Relaxed structures: MoSeTe on MoTe2

In the stack, the two sheets are strained by up to about 3% to share a cell.

The stack (Mo25Se13Te37), relaxed in r2SCAN+rVV10:
75
Lattice="12.3076 0 0 -6.1538 10.6587 0 0 0 24.9748" pbc="T T F"
Te 2.051 0 7.003
Te 8.205 0 7.003
Te -1.026 1.776 7.002
Te 5.128 1.776 7.003
Te 2.051 3.553 7.003
Te 8.205 3.553 7.003
Te -1.026 5.329 7.003
Te 5.128 5.329 7.003
Te -4.103 7.106 7.003
Te 2.051 7.106 7.003
Te -1.026 8.882 7.003
Te 5.128 8.882 7.003
Mo -0.001 -0.001 8.794
Mo 6.153 0 8.795
Mo 3.078 1.775 8.795
Mo 9.23 1.778 8.795
Mo 0.001 3.554 8.794
Mo 6.154 3.553 8.797
Mo -3.076 5.33 8.795
Mo 3.078 5.329 8.796
Mo 0.001 7.106 8.795
Mo 6.153 7.105 8.796
Mo -3.077 8.881 8.795
Mo 3.076 8.883 8.795
Te 8.202 0.002 10.588
Te -1.025 1.778 10.581
Te 5.13 1.774 10.591
Te 2.055 3.551 10.587
Te 8.206 3.557 10.59
Te -1.022 5.332 10.588
Te 5.127 5.329 10.592
Te 2.05 7.106 10.591
Te 8.204 7.105 10.59
Te -1.025 8.881 10.591
Te 5.123 8.882 10.586
Te -4.103 10.654 10.585
Te 2.204 0.721 14.516
Te 11.197 1.535 14.52
Te 7.883 2.354 14.511
Te 4.569 3.179 14.509
Te 1.253 3.998 14.515
Te -2.061 4.814 14.512
Te 6.938 5.635 14.508
Te 3.625 6.455 14.509
Te 0.309 7.275 14.508
Te -3.003 8.097 14.51
Te 5.995 8.915 14.515
Te 2.679 9.732 14.512
Te -0.636 10.557 14.509
Mo 0.311 0.17 16.372
Mo 9.303 0.989 16.371
Mo 5.99 1.81 16.369
Mo 2.677 2.631 16.37
Mo -0.638 3.45 16.371
Mo 8.356 4.269 16.369
Mo 5.044 5.09 16.369
Mo 1.73 5.91 16.368
Mo -1.584 6.729 16.368
Mo 7.412 7.549 16.369
Mo 4.098 8.368 16.369
Mo 0.783 9.188 16.368
Mo -2.529 10.009 16.369
Se 2.203 0.717 17.979
Se 11.198 1.536 17.979
Se 7.884 2.356 17.978
Se 4.57 3.176 17.979
Se 1.256 3.996 17.979
Se -2.057 4.817 17.979
Se 6.937 5.636 17.978
Se 3.623 6.456 17.978
Se 0.31 7.276 17.978
Se -3.003 8.096 17.979
Se 5.991 8.916 17.979
Se 2.677 9.735 17.979
Se -0.637 10.555 17.978
